Relaxed point defects in VScO3 (Ibca)

Each is one defect in a periodic cell, named by the atoms that it adds and removes. Nearby atoms may have rearranged, and its site needn't be the most stable one. Unless it was free, the lattice is the bulk crystal's, which may come from another functional.

One V vacancy (O48Sc16V15, net moment 27 μB), relaxed in r2SCAN+U:
79
Lattice="9.5718 0 0 9.5718 0 -9.5777 19.1436 9.7164 0" pbc="T T T"
Sc 21.528 4.546 -9.562
Sc 26.354 5.171 -9.549
Sc 31.119 9.383 -9.531
Sc 14.303 2.466 -9.203
Sc 28.727 7.293 -9.184
O 13.049 1.036 -8.539
O 15.927 3.647 -8.474
O 19.803 3.717 -8.493
O 20.666 6.071 -8.462
O 18.186 1.388 -8.38
O 24.98 6.301 -8.413
O 32.523 8.242 -8.36
O 27.223 8.556 -8.421
O 22.897 3.998 -8.236
O 15.514 1.04 -7.991
O 29.833 8.662 -8.003
O 27.591 5.946 -7.942
V 14.025 0.064 -7.197
V 16.73 2.421 -7.19
V 19.44 4.772 -7.156
V 24.242 4.85 -7.22
V 21.515 7.273 -7.165
V 26.314 7.283 -7.161
V 9.207 0.022 -7.086
O 17.961 3.78 -6.364
O 25.031 8.622 -6.383
O 22.75 5.918 -6.323
O 10.531 0.762 -6.204
O 20.071 6.293 -5.976
O 13.639 1.128 -5.868
O 17.577 1.149 -5.912
O 15.328 3.406 -5.95
O 25.44 6.045 -5.868
O 27.679 8.299 -5.939
O 31.939 8.494 -5.882
O 20.426 3.774 -5.815
Sc 23.891 7.256 -5.156
Sc 19.148 2.404 -5.137
Sc 11.977 0.277 -4.763
Sc 16.727 4.524 -4.787
Sc 21.5 5.16 -4.815
Sc 26.255 9.364 -4.762
Sc 14.368 2.425 -4.41
Sc 19.135 7.281 -4.414
O 6.307 1.171 -3.662
O 12.819 3.64 -3.739
O 17.614 6.032 -3.677
O 20.661 8.521 -3.668
O 10.569 1.417 -3.618
O 18.123 3.405 -3.648
O 22.918 6.27 -3.62
O 24.895 8.27 -3.62
O 13.204 1.056 -3.226
O 15.493 3.773 -3.245
O 20.275 5.929 -3.243
O 27.551 8.638 -3.238
V 7.166 2.42 -2.386
V 11.955 2.416 -2.4
V 14.019 4.84 -2.396
V 18.816 4.837 -2.398
V 16.738 7.262 -2.376
V 21.533 7.27 -2.378
V 24.236 9.711 -2.357
V 29.036 9.697 -2.377
O 10.7 3.751 -1.564
O 8.421 1.057 -1.527
O 15.501 5.9 -1.529
O 22.782 8.621 -1.519
O 13.327 3.391 -1.214
O 11.092 1.18 -1.064
O 5.79 1.425 -1.139
O 17.611 3.658 -1.123
O 22.398 6.025 -1.097
O 18.153 6.271 -1.128
O 20.131 8.274 -1.145
O 25.453 8.51 -1.069
Sc 9.553 2.409 -0.383
Sc 23.922 7.252 -0.334
Sc 7.168 0.318 0.001
